Relaxed crystal structures

Ni4InSb (Cmcm), relaxed in r2SCAN:
{"group": "Cmcm", "cell": {"a": 3.739, "b": 17.557, "c": 5.131}, "sites": [["Ni", "4a", 0, 0, 0], ["Ni", "4c", 0, 0.4298, 0.25], ["Ni", "8f", 0, 0.1418, 0.5144], ["In", "4c", 0, 0.2706, 0.25], ["Sb", "4c", 0, 0.5806, 0.25]]}

CaNi4Zn (P-6m2), relaxed in r2SCAN:
{"group": "P-6m2", "cell": {"a": 4.966, "c": 3.898}, "sites": [["Ca", "1a", 0, 0, 0], ["Ni", "1c", "1/3", "2/3", 0], ["Ni", "3k", 0.498, 0.502, 0.5], ["Zn", "1e", "2/3", "1/3", 0]]}

CaNi4Zn (Cmmm), relaxed in r2SCAN:
{"group": "Cmmm", "cell": {"a": 4.851, "b": 8.687, "c": 3.947}, "sites": [["Ca", "2a", 0, 0, 0], ["Ni", "4i", 0, 0.3173, 0], ["Ni", "4f", 0.25, 0.25, 0.5], ["Zn", "2c", 0.5, 0, 0.5]]}

Ni4GaGe (Cmcm), relaxed in r2SCAN:
{"group": "Cmcm", "cell": {"a": 3.549, "b": 16.413, "c": 4.955}, "sites": [["Ni", "4a", 0, 0, 0], ["Ni", "4c", 0, 0.4257, 0.25], ["Ni", "8f", 0, 0.1499, 0.5016], ["Ga", "4c", 0, 0.2746, 0.25], ["Ge", "4c", 0, 0.58, 0.25]]}

NdNi4Si (Cmmm), relaxed in r2SCAN:
{"group": "Cmmm", "cell": {"a": 5.136, "b": 8.215, "c": 3.93}, "sites": [["Nd", "2a", 0, 0, 0], ["Ni", "4f", 0.25, 0.25, 0.5], ["Ni", "4i", 0, 0.3423, 0], ["Si", "2c", 0.5, 0, 0.5]]}

CaNi4Si (Cmmm), relaxed in r2SCAN:
{"group": "Cmmm", "cell": {"a": 5.076, "b": 8.168, "c": 3.87}, "sites": [["Ca", "2a", 0, 0, 0], ["Ni", "4i", 0, 0.3423, 0], ["Ni", "4f", 0.25, 0.25, 0.5], ["Si", "2c", 0.5, 0, 0.5]]}
